Relaxed structures from a DFT study of an adlayer of atomic I on Si-terminated NbSi2(10-12)

They can include metastable forms and reference structures, such as a clean host or a free molecule. Learned potentials proposed many of the starting structures, and made any amorphous part.

A slab (INb27Si60), relaxed in rev-vdW-DF2 with the first 45 atoms held:
88
Lattice="14.3393 0 0 -4.658 10.7008 0 0 0 25" pbc="T T F"
Si 10.837 1.617 6
Si 6.56 2.243 6.037
Si -0.275 5.184 6
Si 9.787 5.81 6.037
Si 2.952 8.751 6
Si -1.325 9.377 6.037
Si 13.782 0.504 6.487
Si 2.67 4.071 6.487
Si 5.897 7.638 6.487
Nb 8.364 0.541 6.881
Si 4.105 1.081 6.863
Nb 11.592 4.108 6.881
Si 7.332 4.648 6.863
Nb 0.479 7.674 6.881
Si 10.559 8.215 6.863
Nb 0.284 2.986 7.313
Nb 3.511 6.553 7.313
Nb 6.738 10.12 7.313
Nb 1.702 0.082 7.744
Nb 4.929 3.648 7.744
Nb 8.156 7.215 7.744
Si 9.119 3.031 7.763
Si -1.993 6.598 7.763
Si 1.234 10.165 7.763
Si 12.238 1.901 8.138
Si 1.126 5.468 8.138
Si 4.353 9.035 8.138
Si 6.803 2.023 8.588
Si 2.526 2.649 8.626
Si 10.03 5.59 8.588
Si 5.753 6.216 8.626
Si -1.082 9.157 8.588
Si 8.981 9.783 8.626
Si 9.748 0.911 9.076
Si -1.364 4.478 9.076
Si 1.863 8.045 9.076
Nb 4.331 0.947 9.47
Si 0.071 1.487 9.451
Nb 7.558 4.514 9.47
Si 3.298 5.054 9.451
Nb 10.785 8.081 9.47
Si 6.525 8.621 9.451
Nb 10.589 3.393 9.901
Nb -0.523 6.96 9.901
Nb 2.704 10.526 9.901
Nb 12.01 0.496 10.301
Si 5.086 3.428 10.319
Nb 0.893 4.062 10.304
Si 8.312 6.989 10.333
Nb 4.121 7.629 10.309
Si -2.784 10.571 10.324
Si 8.221 2.303 10.707
Si 11.449 5.87 10.707
Si 0.343 9.434 10.71
Si 12.827 3.072 11.169
Si 5.95 5.993 11.235
Si 1.727 6.642 11.18
Si 4.945 10.21 11.183
Si 2.73 2.435 11.25
Si 9.143 9.544 11.285
Si 5.72 1.335 11.704
Si 8.938 4.898 11.704
Si -2.178 8.429 11.754
Nb 0.295 1.413 12.016
Nb 3.539 4.95 12.033
Nb 6.743 8.517 12.03
Si 10.451 1.901 12.215
Si -0.617 5.445 12.176
Si 2.587 9.034 12.214
Nb 3.391 0.208 12.397
Nb 6.589 3.775 12.401
Nb 9.813 7.317 12.442
Si 12.229 0.242 12.934
Nb 7.969 0.893 12.867
Si 1.168 3.798 12.945
Nb 11.197 4.446 12.858
Si 4.383 7.366 12.948
Nb 0.092 8.018 12.871
Si -3.612 9.913 13.12
Si 4.201 2.637 13.207
Si 7.386 6.203 13.202
Si 12.828 2.616 13.575
Si 8.924 3.306 13.606
Si 1.712 6.169 13.581
Si -2.108 6.752 13.601
Si 4.918 9.734 13.582
Si 1.046 10.431 13.595
I 9.846 8.591 15.173

A slab (INb27Si60), relaxed in rev-vdW-DF2 with the first 45 atoms held:
88
Lattice="14.3393 0 0 -4.658 10.7008 0 0 0 25" pbc="T T F"
Si 10.837 1.617 6
Si 6.56 2.243 6.037
Si -0.275 5.184 6
Si 9.787 5.81 6.037
Si 2.952 8.751 6
Si -1.325 9.377 6.037
Si 13.782 0.504 6.487
Si 2.67 4.071 6.487
Si 5.897 7.638 6.487
Nb 8.364 0.541 6.881
Si 4.105 1.081 6.863
Nb 11.592 4.108 6.881
Si 7.332 4.648 6.863
Nb 0.479 7.674 6.881
Si 10.559 8.215 6.863
Nb 0.284 2.986 7.313
Nb 3.511 6.553 7.313
Nb 6.738 10.12 7.313
Nb 1.702 0.082 7.744
Nb 4.929 3.648 7.744
Nb 8.156 7.215 7.744
Si 9.119 3.031 7.763
Si -1.993 6.598 7.763
Si 1.234 10.165 7.763
Si 12.238 1.901 8.138
Si 1.126 5.468 8.138
Si 4.353 9.035 8.138
Si 6.803 2.023 8.588
Si 2.526 2.649 8.626
Si 10.03 5.59 8.588
Si 5.753 6.216 8.626
Si -1.082 9.157 8.588
Si 8.981 9.783 8.626
Si 9.748 0.911 9.076
Si -1.364 4.478 9.076
Si 1.863 8.045 9.076
Nb 4.331 0.947 9.47
Si 0.071 1.487 9.451
Nb 7.558 4.514 9.47
Si 3.298 5.054 9.451
Nb 10.785 8.081 9.47
Si 6.525 8.621 9.451
Nb 10.589 3.393 9.901
Nb -0.523 6.96 9.901
Nb 2.704 10.526 9.901
Nb 12.004 0.493 10.307
Si 5.084 3.428 10.316
Nb 0.891 4.058 10.309
Si 8.314 6.994 10.317
Nb 4.123 7.629 10.315
Si -2.807 10.553 10.317
Si 8.219 2.312 10.72
Si 11.446 5.871 10.71
Si 0.338 9.428 10.712
Si 2.727 2.433 11.228
Si 12.838 3.062 11.176
Si 1.726 6.628 11.187
Si 4.953 10.196 11.154
Si 5.951 6.003 11.258
Si 9.182 9.565 11.253
Si 5.722 1.339 11.719
Si 8.94 4.899 11.691
Si -2.185 8.458 11.71
Nb 0.314 1.378 12.034
Nb 3.54 4.948 12.033
Nb 6.77 8.512 12.029
Si 10.452 1.895 12.198
Si -0.656 5.448 12.211
Si 2.593 9.03 12.225
Nb 3.329 0.217 12.404
Nb 6.58 3.779 12.396
Nb 9.806 7.336 12.405
Nb 0.066 7.968 12.846
Si 12.274 0.231 12.938
Nb 7.985 0.888 12.895
Si 1.17 3.762 12.95
Nb 11.187 4.439 12.857
Si 4.387 7.353 12.961
Si 4.142 2.66 13.206
Si 7.443 6.199 13.2
Si -3.682 9.769 13.207
Si 4.999 9.756 13.532
Si 0.932 10.31 13.525
Si 12.821 2.607 13.575
Si 8.917 3.338 13.594
Si 1.654 6.104 13.58
Si -2.204 6.85 13.599
I 6.752 0.684 15.574

A slab (INb27Si60), relaxed in rev-vdW-DF2 with the first 45 atoms held:
88
Lattice="14.3393 0 0 -4.658 10.7008 0 0 0 25" pbc="T T F"
Si 10.837 1.617 6
Si 6.56 2.243 6.037
Si -0.275 5.184 6
Si 9.787 5.81 6.037
Si 2.952 8.751 6
Si -1.325 9.377 6.037
Si 13.782 0.504 6.487
Si 2.67 4.071 6.487
Si 5.897 7.638 6.487
Nb 8.364 0.541 6.881
Si 4.105 1.081 6.863
Nb 11.592 4.108 6.881
Si 7.332 4.648 6.863
Nb 0.479 7.674 6.881
Si 10.559 8.215 6.863
Nb 0.284 2.986 7.313
Nb 3.511 6.553 7.313
Nb 6.738 10.12 7.313
Nb 1.702 0.082 7.744
Nb 4.929 3.648 7.744
Nb 8.156 7.215 7.744
Si 9.119 3.031 7.763
Si -1.993 6.598 7.763
Si 1.234 10.165 7.763
Si 12.238 1.901 8.138
Si 1.126 5.468 8.138
Si 4.353 9.035 8.138
Si 6.803 2.023 8.588
Si 2.526 2.649 8.626
Si 10.03 5.59 8.588
Si 5.753 6.216 8.626
Si -1.082 9.157 8.588
Si 8.981 9.783 8.626
Si 9.748 0.911 9.076
Si -1.364 4.478 9.076
Si 1.863 8.045 9.076
Nb 4.331 0.947 9.47
Si 0.071 1.487 9.451
Nb 7.558 4.514 9.47
Si 3.298 5.054 9.451
Nb 10.785 8.081 9.47
Si 6.525 8.621 9.451
Nb 10.589 3.393 9.901
Nb -0.523 6.96 9.901
Nb 2.704 10.526 9.901
Nb 12.002 0.499 10.304
Si 5.084 3.432 10.321
Nb 0.894 4.056 10.311
Si 8.306 6.985 10.322
Nb 4.12 7.626 10.31
Si -2.779 10.571 10.338
Si 8.217 2.307 10.703
Si 11.445 5.872 10.714
Si 0.335 9.43 10.74
Si 12.833 3.064 11.178
Si 1.728 6.625 11.173
Si 9.152 9.551 11.195
Si 4.955 10.201 11.171
Si 2.734 2.416 11.252
Si 5.954 5.997 11.256
Si 5.705 1.338 11.698
Si 8.925 4.893 11.714
Si -2.179 8.465 11.674
Nb 0.297 1.384 12.03
Nb 3.536 4.945 12.043
Nb 6.76 8.514 12.036
Si 10.461 1.892 12.204
Si -0.608 5.427 12.204
Si 2.604 9.006 12.187
Nb 6.579 3.77 12.412
Nb 9.795 7.345 12.408
Nb 3.355 0.184 12.496
Si 12.273 0.211 12.938
Nb 7.988 0.898 12.857
Nb 11.181 4.416 12.86
Si 4.397 7.371 12.948
Nb 0.059 8.045 12.915
Si 1.186 3.769 12.957
Si 4.194 2.654 13.214
Si 7.423 6.204 13.215
Si -3.786 9.801 13.164
Si -2.221 6.75 13.484
Si 12.789 2.569 13.576
Si 8.916 3.298 13.607
Si 1.712 6.19 13.57
Si 4.964 9.769 13.573
Si 1.15 10.438 13.555
I -1.352 9.437 15.145

A slab (INb27Si60), relaxed in rev-vdW-DF2 with the first 45 atoms held:
88
Lattice="14.3393 0 0 -4.658 10.7008 0 0 0 25" pbc="T T F"
Si 10.837 1.617 6
Si 6.56 2.243 6.037
Si -0.275 5.184 6
Si 9.787 5.81 6.037
Si 2.952 8.751 6
Si -1.325 9.377 6.037
Si 13.782 0.504 6.487
Si 2.67 4.071 6.487
Si 5.897 7.638 6.487
Nb 8.364 0.541 6.881
Si 4.105 1.081 6.863
Nb 11.592 4.108 6.881
Si 7.332 4.648 6.863
Nb 0.479 7.674 6.881
Si 10.559 8.215 6.863
Nb 0.284 2.986 7.313
Nb 3.511 6.553 7.313
Nb 6.738 10.12 7.313
Nb 1.702 0.082 7.744
Nb 4.929 3.648 7.744
Nb 8.156 7.215 7.744
Si 9.119 3.031 7.763
Si -1.993 6.598 7.763
Si 1.234 10.165 7.763
Si 12.238 1.901 8.138
Si 1.126 5.468 8.138
Si 4.353 9.035 8.138
Si 6.803 2.023 8.588
Si 2.526 2.649 8.626
Si 10.03 5.59 8.588
Si 5.753 6.216 8.626
Si -1.082 9.157 8.588
Si 8.981 9.783 8.626
Si 9.748 0.911 9.076
Si -1.364 4.478 9.076
Si 1.863 8.045 9.076
Nb 4.331 0.947 9.47
Si 0.071 1.487 9.451
Nb 7.558 4.514 9.47
Si 3.298 5.054 9.451
Nb 10.785 8.081 9.47
Si 6.525 8.621 9.451
Nb 10.589 3.393 9.901
Nb -0.523 6.96 9.901
Nb 2.704 10.526 9.901
Si 5.075 3.418 10.321
Nb 0.895 4.062 10.307
Si 8.299 6.984 10.321
Nb 4.117 7.629 10.307
Si -2.793 10.559 10.324
Nb 12.015 0.506 10.382
Si 8.192 2.309 10.713
Si 11.443 5.877 10.715
Si 0.331 9.438 10.714
Si 9.244 9.533 11.141
Si 2.738 2.43 11.248
Si 12.872 3.15 11.202
Si 5.949 5.993 11.241
Si 1.724 6.632 11.175
Si 4.967 10.222 11.216
Si 5.693 1.325 11.717
Si 8.92 4.898 11.713
Si -2.171 8.459 11.688
Nb 0.321 1.375 12.025
Nb 3.537 4.947 12.032
Nb 6.754 8.493 12.04
Si 10.349 1.9 12.156
Si -0.655 5.471 12.193
Si 2.571 9.032 12.206
Nb 3.345 0.202 12.418
Nb 6.562 3.773 12.405
Nb 9.796 7.346 12.404
Nb 7.942 0.877 12.876
Si 1.203 3.753 12.947
Nb 11.169 4.47 12.888
Si 4.372 7.329 12.945
Nb 0.074 8.012 12.872
Si 8.02 10.512 13.093
Si 4.185 2.627 13.229
Si 7.404 6.186 13.211
Si -3.726 9.769 13.233
Si 12.475 2.126 13.342
Si 8.861 3.301 13.591
Si 1.709 6.163 13.563
Si -2.211 6.888 13.588
Si 4.83 9.656 13.59
Si 1.012 10.419 13.606
I 12.34 3.676 15.492

A slab (INb27Si60), relaxed in rev-vdW-DF2 with the first 45 atoms held:
88
Lattice="14.3393 0 0 -4.658 10.7008 0 0 0 25" pbc="T T F"
Si 10.837 1.617 6
Si 6.56 2.243 6.037
Si -0.275 5.184 6
Si 9.787 5.81 6.037
Si 2.952 8.751 6
Si -1.325 9.377 6.037
Si 13.782 0.504 6.487
Si 2.67 4.071 6.487
Si 5.897 7.638 6.487
Nb 8.364 0.541 6.881
Si 4.105 1.081 6.863
Nb 11.592 4.108 6.881
Si 7.332 4.648 6.863
Nb 0.479 7.674 6.881
Si 10.559 8.215 6.863
Nb 0.284 2.986 7.313
Nb 3.511 6.553 7.313
Nb 6.738 10.12 7.313
Nb 1.702 0.082 7.744
Nb 4.929 3.648 7.744
Nb 8.156 7.215 7.744
Si 9.119 3.031 7.763
Si -1.993 6.598 7.763
Si 1.234 10.165 7.763
Si 12.238 1.901 8.138
Si 1.126 5.468 8.138
Si 4.353 9.035 8.138
Si 6.803 2.023 8.588
Si 2.526 2.649 8.626
Si 10.03 5.59 8.588
Si 5.753 6.216 8.626
Si -1.082 9.157 8.588
Si 8.981 9.783 8.626
Si 9.748 0.911 9.076
Si -1.364 4.478 9.076
Si 1.863 8.045 9.076
Nb 4.331 0.947 9.47
Si 0.071 1.487 9.451
Nb 7.558 4.514 9.47
Si 3.298 5.054 9.451
Nb 10.785 8.081 9.47
Si 6.525 8.621 9.451
Nb 10.589 3.393 9.901
Nb -0.523 6.96 9.901
Nb 2.704 10.526 9.901
Nb 11.999 0.498 10.306
Si 5.085 3.422 10.325
Nb 0.898 4.065 10.3
Si 8.301 6.982 10.318
Nb 4.121 7.63 10.308
Si -2.782 10.577 10.334
Si 8.227 2.299 10.706
Si 11.449 5.858 10.699
Si 0.35 9.425 10.701
Si 2.724 2.434 11.242
Si 12.843 3.044 11.165
Si 1.718 6.631 11.169
Si 9.116 9.529 11.193
Si 4.948 10.202 11.179
Si 5.945 5.993 11.257
Si 5.732 1.285 11.689
Si 8.941 4.881 11.696
Si -2.141 8.422 11.678
Nb 3.52 4.956 12.046
Nb 6.748 8.506 12.04
Nb 0.319 1.385 12.115
Si 10.468 1.901 12.224
Si -0.678 5.495 12.213
Si 2.583 9.035 12.227
Nb 3.352 0.21 12.444
Nb 6.606 3.766 12.399
Nb 9.806 7.302 12.404
Si 12.255 0.247 12.937
Nb 7.965 0.89 12.87
Si 1.074 3.919 12.911
Nb 11.19 4.459 12.861
Si 4.386 7.376 12.944
Nb 0.078 8.034 12.865
Si 4.301 2.685 13.118
Si -3.736 9.656 13.085
Si 7.428 6.187 13.207
Si 12.864 2.688 13.581
Si 8.929 3.297 13.609
Si 1.766 6.265 13.585
Si -2.196 6.872 13.624
Si 4.943 9.763 13.58
Si 1.046 10.43 13.617
I 1.753 1.026 14.785

A slab (I4Nb27Si60), relaxed in rev-vdW-DF2 with the first 45 atoms held:
91
Lattice="14.3393 0 0 -4.658 10.7008 0 0 0 25" pbc="T T F"
Si 10.837 1.617 6
Si 6.56 2.243 6.037
Si -0.275 5.184 6
Si 9.787 5.81 6.037
Si 2.952 8.751 6
Si -1.325 9.377 6.037
Si 13.782 0.504 6.487
Si 2.67 4.071 6.487
Si 5.897 7.638 6.487
Nb 8.364 0.541 6.881
Si 4.105 1.081 6.863
Nb 11.592 4.108 6.881
Si 7.332 4.648 6.863
Nb 0.479 7.674 6.881
Si 10.559 8.215 6.863
Nb 0.284 2.986 7.313
Nb 3.511 6.553 7.313
Nb 6.738 10.12 7.313
Nb 1.702 0.082 7.744
Nb 4.929 3.648 7.744
Nb 8.156 7.215 7.744
Si 9.119 3.031 7.763
Si -1.993 6.598 7.763
Si 1.234 10.165 7.763
Si 12.238 1.901 8.138
Si 1.126 5.468 8.138
Si 4.353 9.035 8.138
Si 6.803 2.023 8.588
Si 2.526 2.649 8.626
Si 10.03 5.59 8.588
Si 5.753 6.216 8.626
Si -1.082 9.157 8.588
Si 8.981 9.783 8.626
Si 9.748 0.911 9.076
Si -1.364 4.478 9.076
Si 1.863 8.045 9.076
Nb 4.331 0.947 9.47
Si 0.071 1.487 9.451
Nb 7.558 4.514 9.47
Si 3.298 5.054 9.451
Nb 10.785 8.081 9.47
Si 6.525 8.621 9.451
Nb 10.589 3.393 9.901
Nb -0.523 6.96 9.901
Nb 2.704 10.526 9.901
Si 5.081 3.421 10.315
Nb 0.893 4.062 10.311
Si 8.311 6.994 10.312
Nb 4.12 7.631 10.303
Si -2.796 10.563 10.303
Nb 12.012 0.505 10.367
Si 8.19 2.313 10.713
Si 11.454 5.859 10.711
Si 0.335 9.432 10.715
Si 9.254 9.554 11.131
Si 2.736 2.437 11.206
Si 12.869 3.128 11.182
Si 1.722 6.627 11.154
Si 4.96 10.211 11.176
Si 5.913 5.984 11.264
Si 5.716 1.355 11.712
Si 8.929 4.882 11.726
Si -2.153 8.48 11.698
Nb 0.333 1.374 12.018
Nb 3.527 4.941 12.018
Nb 6.747 8.512 12.018
Si 10.383 1.847 12.1
Si -0.636 5.439 12.207
Si 2.577 9.012 12.2
Nb 3.322 0.229 12.387
Nb 6.563 3.767 12.4
Nb 9.801 7.368 12.384
Nb 7.962 0.863 12.899
Nb 11.158 4.411 12.88
Nb 0.084 7.974 12.879
Si 1.21 3.728 12.969
Si 4.341 7.328 12.95
Si 7.495 6.311 13.118
Si 8.023 10.505 13.094
Si 4.091 2.654 13.222
Si -3.757 9.793 13.235
Si 12.487 2.101 13.333
Si 8.925 3.213 13.531
Si 1.722 6.109 13.524
Si -2.28 6.758 13.486
Si 4.903 9.658 13.544
Si 0.931 10.324 13.498
I 6.623 4.945 15.173
I 12.219 3.538 15.528
I 6.709 0.685 15.573
I -1.142 7.784 15.582

A slab (I4Nb27Si60), relaxed in rev-vdW-DF2 with the first 45 atoms held:
91
Lattice="14.3393 0 0 -4.658 10.7008 0 0 0 25" pbc="T T F"
Si 10.837 1.617 6
Si 6.56 2.243 6.037
Si -0.275 5.184 6
Si 9.787 5.81 6.037
Si 2.952 8.751 6
Si -1.325 9.377 6.037
Si 13.782 0.504 6.487
Si 2.67 4.071 6.487
Si 5.897 7.638 6.487
Nb 8.364 0.541 6.881
Si 4.105 1.081 6.863
Nb 11.592 4.108 6.881
Si 7.332 4.648 6.863
Nb 0.479 7.674 6.881
Si 10.559 8.215 6.863
Nb 0.284 2.986 7.313
Nb 3.511 6.553 7.313
Nb 6.738 10.12 7.313
Nb 1.702 0.082 7.744
Nb 4.929 3.648 7.744
Nb 8.156 7.215 7.744
Si 9.119 3.031 7.763
Si -1.993 6.598 7.763
Si 1.234 10.165 7.763
Si 12.238 1.901 8.138
Si 1.126 5.468 8.138
Si 4.353 9.035 8.138
Si 6.803 2.023 8.588
Si 2.526 2.649 8.626
Si 10.03 5.59 8.588
Si 5.753 6.216 8.626
Si -1.082 9.157 8.588
Si 8.981 9.783 8.626
Si 9.748 0.911 9.076
Si -1.364 4.478 9.076
Si 1.863 8.045 9.076
Nb 4.331 0.947 9.47
Si 0.071 1.487 9.451
Nb 7.558 4.514 9.47
Si 3.298 5.054 9.451
Nb 10.785 8.081 9.47
Si 6.525 8.621 9.451
Nb 10.589 3.393 9.901
Nb -0.523 6.96 9.901
Nb 2.704 10.526 9.901
Nb 12.006 0.494 10.305
Si 5.088 3.423 10.315
Nb 0.893 4.061 10.306
Si 8.317 7.005 10.31
Nb 4.124 7.631 10.3
Si -2.801 10.557 10.298
Si 8.223 2.296 10.711
Si 11.456 5.864 10.711
Si 0.333 9.431 10.711
Si 12.847 3.055 11.144
Si 2.726 2.433 11.204
Si 1.723 6.623 11.151
Si 9.187 9.577 11.229
Si 4.948 10.197 11.151
Si 5.922 5.989 11.253
Si 5.71 1.359 11.716
Si 8.959 4.89 11.739
Si -2.164 8.488 11.714
Nb 0.329 1.368 12.021
Nb 3.528 4.94 12.021
Nb 6.759 8.534 12.013
Si 10.494 1.857 12.182
Si -0.631 5.434 12.199
Si 2.57 9.01 12.195
Nb 3.326 0.226 12.377
Nb 6.559 3.782 12.419
Nb 9.812 7.36 12.38
Nb 7.963 0.838 12.871
Nb 11.217 4.399 12.869
Si 4.334 7.368 12.939
Nb 0.086 7.973 12.873
Si 12.302 0.202 12.953
Si 1.18 3.769 12.951
Si 7.466 6.332 13.123
Si 4.083 2.646 13.21
Si -3.735 9.784 13.215
Si 12.892 2.573 13.52
Si 8.89 3.133 13.491
Si 1.752 6.141 13.532
Si -2.263 6.746 13.498
Si 4.967 9.708 13.536
Si 0.941 10.32 13.5
I 6.293 5.04 15.111
I 6.732 0.679 15.566
I 10.079 4.083 15.581
I -1.126 7.764 15.582

A slab (I4Nb27Si60), relaxed in rev-vdW-DF2 with the first 45 atoms held:
91
Lattice="14.3393 0 0 -4.658 10.7008 0 0 0 25" pbc="T T F"
Si 10.837 1.617 6
Si 6.56 2.243 6.037
Si -0.275 5.184 6
Si 9.787 5.81 6.037
Si 2.952 8.751 6
Si -1.325 9.377 6.037
Si 13.782 0.504 6.487
Si 2.67 4.071 6.487
Si 5.897 7.638 6.487
Nb 8.364 0.541 6.881
Si 4.105 1.081 6.863
Nb 11.592 4.108 6.881
Si 7.332 4.648 6.863
Nb 0.479 7.674 6.881
Si 10.559 8.215 6.863
Nb 0.284 2.986 7.313
Nb 3.511 6.553 7.313
Nb 6.738 10.12 7.313
Nb 1.702 0.082 7.744
Nb 4.929 3.648 7.744
Nb 8.156 7.215 7.744
Si 9.119 3.031 7.763
Si -1.993 6.598 7.763
Si 1.234 10.165 7.763
Si 12.238 1.901 8.138
Si 1.126 5.468 8.138
Si 4.353 9.035 8.138
Si 6.803 2.023 8.588
Si 2.526 2.649 8.626
Si 10.03 5.59 8.588
Si 5.753 6.216 8.626
Si -1.082 9.157 8.588
Si 8.981 9.783 8.626
Si 9.748 0.911 9.076
Si -1.364 4.478 9.076
Si 1.863 8.045 9.076
Nb 4.331 0.947 9.47
Si 0.071 1.487 9.451
Nb 7.558 4.514 9.47
Si 3.298 5.054 9.451
Nb 10.785 8.081 9.47
Si 6.525 8.621 9.451
Nb 10.589 3.393 9.901
Nb -0.523 6.96 9.901
Nb 2.704 10.526 9.901
Nb 12.002 0.496 10.29
Si 5.094 3.428 10.319
Si 8.327 6.996 10.329
Nb 4.124 7.631 10.301
Si -2.806 10.558 10.316
Nb 0.9 4.073 10.369
Si 8.219 2.309 10.713
Si 11.425 5.871 10.703
Si 0.343 9.424 10.71
Si 2.794 2.416 11.126
Si 4.938 10.201 11.145
Si 12.847 3.086 11.197
Si 1.755 6.706 11.184
Si 5.921 5.982 11.257
Si 9.145 9.547 11.265
Si 5.75 1.341 11.683
Si 8.934 4.87 11.734
Si -2.177 8.439 11.738
Nb 0.288 1.381 12.015
Nb 3.543 4.948 12.015
Nb 6.733 8.536 12.001
Si -0.727 5.419 12.114
Si 10.475 1.866 12.15
Si 2.595 9.02 12.217
Nb 3.352 0.232 12.379
Nb 6.573 3.765 12.417
Nb 9.822 7.326 12.432
Si 12.241 0.208 12.928
Nb 7.985 0.883 12.896
Nb 11.18 4.421 12.863
Nb 0.057 7.983 12.884
Si 4.37 7.349 12.954
Si 1.578 3.361 13.109
Si 7.476 6.336 13.109
Si -3.618 9.889 13.122
Si 4.112 2.654 13.224
Si 1.369 5.663 13.33
Si 5.016 9.768 13.533
Si 0.951 10.334 13.488
Si 12.73 2.516 13.59
Si 8.993 3.216 13.582
Si -2.178 6.754 13.557
I 6.658 4.993 15.174
I 9.83 8.572 15.186
I 1.134 7.128 15.526
I 6.721 0.714 15.572

A slab (I4Nb27Si60), relaxed in rev-vdW-DF2 with the first 45 atoms held:
91
Lattice="14.3393 0 0 -4.658 10.7008 0 0 0 25" pbc="T T F"
Si 10.837 1.617 6
Si 6.56 2.243 6.037
Si -0.275 5.184 6
Si 9.787 5.81 6.037
Si 2.952 8.751 6
Si -1.325 9.377 6.037
Si 13.782 0.504 6.487
Si 2.67 4.071 6.487
Si 5.897 7.638 6.487
Nb 8.364 0.541 6.881
Si 4.105 1.081 6.863
Nb 11.592 4.108 6.881
Si 7.332 4.648 6.863
Nb 0.479 7.674 6.881
Si 10.559 8.215 6.863
Nb 0.284 2.986 7.313
Nb 3.511 6.553 7.313
Nb 6.738 10.12 7.313
Nb 1.702 0.082 7.744
Nb 4.929 3.648 7.744
Nb 8.156 7.215 7.744
Si 9.119 3.031 7.763
Si -1.993 6.598 7.763
Si 1.234 10.165 7.763
Si 12.238 1.901 8.138
Si 1.126 5.468 8.138
Si 4.353 9.035 8.138
Si 6.803 2.023 8.588
Si 2.526 2.649 8.626
Si 10.03 5.59 8.588
Si 5.753 6.216 8.626
Si -1.082 9.157 8.588
Si 8.981 9.783 8.626
Si 9.748 0.911 9.076
Si -1.364 4.478 9.076
Si 1.863 8.045 9.076
Nb 4.331 0.947 9.47
Si 0.071 1.487 9.451
Nb 7.558 4.514 9.47
Si 3.298 5.054 9.451
Nb 10.785 8.081 9.47
Si 6.525 8.621 9.451
Nb 10.589 3.393 9.901
Nb -0.523 6.96 9.901
Nb 2.704 10.526 9.901
Nb 12.005 0.497 10.288
Si 5.092 3.424 10.312
Nb 0.894 4.062 10.305
Si 8.332 6.997 10.33
Nb 4.125 7.632 10.3
Si -2.799 10.571 10.313
Si 8.217 2.306 10.708
Si 11.455 5.861 10.706
Si 0.344 9.429 10.71
Si 1.73 6.631 11.149
Si 4.939 10.199 11.143
Si 2.726 2.439 11.221
Si 12.834 3.068 11.17
Si 5.91 5.976 11.251
Si 9.153 9.552 11.252
Si 5.735 1.355 11.706
Si 8.938 4.863 11.734
Si -2.15 8.452 11.749
Nb 0.298 1.403 12.011
Nb 3.535 4.938 12.018
Nb 6.735 8.533 12.002
Si 10.465 1.868 12.152
Si -0.611 5.431 12.193
Si 2.594 9.017 12.21
Nb 3.364 0.228 12.377
Nb 6.583 3.766 12.402
Nb 9.815 7.341 12.45
Nb 11.186 4.396 12.841
Si 12.235 0.243 12.919
Nb 7.985 0.88 12.887
Si 4.361 7.38 12.94
Nb 0.109 7.974 12.875
Si 1.171 3.774 12.957
Si 7.47 6.317 13.093
Si -3.646 9.909 13.125
Si 4.13 2.652 13.207
Si 1.775 6.139 13.525
Si -2.208 6.684 13.52
Si 5.034 9.79 13.537
Si 0.967 10.326 13.503
Si 12.8 2.564 13.586
Si 9.002 3.215 13.594
I 9.554 8.639 15.133
I 6.625 5.002 15.166
I 6.742 0.686 15.576
I -0.995 7.669 15.599

A slab (I6Nb27Si60), relaxed in rev-vdW-DF2 with the first 45 atoms held:
93
Lattice="14.3393 0 0 -4.658 10.7008 0 0 0 25" pbc="T T F"
Si 10.837 1.617 6
Si 6.56 2.243 6.037
Si -0.275 5.184 6
Si 9.787 5.81 6.037
Si 2.952 8.751 6
Si -1.325 9.377 6.037
Si 13.782 0.504 6.487
Si 2.67 4.071 6.487
Si 5.897 7.638 6.487
Nb 8.364 0.541 6.881
Si 4.105 1.081 6.863
Nb 11.592 4.108 6.881
Si 7.332 4.648 6.863
Nb 0.479 7.674 6.881
Si 10.559 8.215 6.863
Nb 0.284 2.986 7.313
Nb 3.511 6.553 7.313
Nb 6.738 10.12 7.313
Nb 1.702 0.082 7.744
Nb 4.929 3.648 7.744
Nb 8.156 7.215 7.744
Si 9.119 3.031 7.763
Si -1.993 6.598 7.763
Si 1.234 10.165 7.763
Si 12.238 1.901 8.138
Si 1.126 5.468 8.138
Si 4.353 9.035 8.138
Si 6.803 2.023 8.588
Si 2.526 2.649 8.626
Si 10.03 5.59 8.588
Si 5.753 6.216 8.626
Si -1.082 9.157 8.588
Si 8.981 9.783 8.626
Si 9.748 0.911 9.076
Si -1.364 4.478 9.076
Si 1.863 8.045 9.076
Nb 4.331 0.947 9.47
Si 0.071 1.487 9.451
Nb 7.558 4.514 9.47
Si 3.298 5.054 9.451
Nb 10.785 8.081 9.47
Si 6.525 8.621 9.451
Nb 10.589 3.393 9.901
Nb -0.523 6.96 9.901
Nb 2.704 10.526 9.901
Nb 12.01 0.512 10.315
Si 5.099 3.434 10.319
Nb 0.894 4.062 10.289
Si 8.328 6.993 10.323
Nb 4.121 7.625 10.293
Si -2.79 10.569 10.326
Si 8.211 2.31 10.705
Si 11.456 5.86 10.708
Si 0.344 9.431 10.709
Si 12.85 3.121 11.135
Si 1.721 6.634 11.142
Si 4.949 10.195 11.143
Si 2.693 2.415 11.242
Si 5.912 5.968 11.247
Si 9.151 9.54 11.22
Si 5.755 1.316 11.731
Si 8.953 4.879 11.719
Si -2.141 8.459 11.728
Nb 0.286 1.403 11.991
Nb 3.513 4.956 11.994
Nb 6.73 8.498 11.99
Si 10.469 1.837 12.149
Si -0.619 5.431 12.198
Si 2.612 8.992 12.179
Nb 3.361 0.216 12.434
Nb 6.6 3.761 12.409
Nb 9.81 7.352 12.433
Si 12.217 0.089 12.944
Nb 8.01 0.848 12.879
Si 1.125 3.79 12.934
Nb 11.182 4.4 12.885
Si 4.354 7.331 12.943
Nb 0.111 7.967 12.867
Si 4.235 2.764 13.112
Si 7.485 6.309 13.102
Si -3.666 9.902 13.1
Si 12.685 2.314 13.44
Si 8.958 3.195 13.514
Si 1.784 6.144 13.53
Si -2.212 6.714 13.495
Si 4.964 9.67 13.528
Si 1.026 10.265 13.498
I 3.14 1.511 15.131
I 9.587 8.675 15.137
I 6.699 4.953 15.187
I 6.88 0.525 15.587
I 12.106 3.536 15.645
I -1.01 7.689 15.59
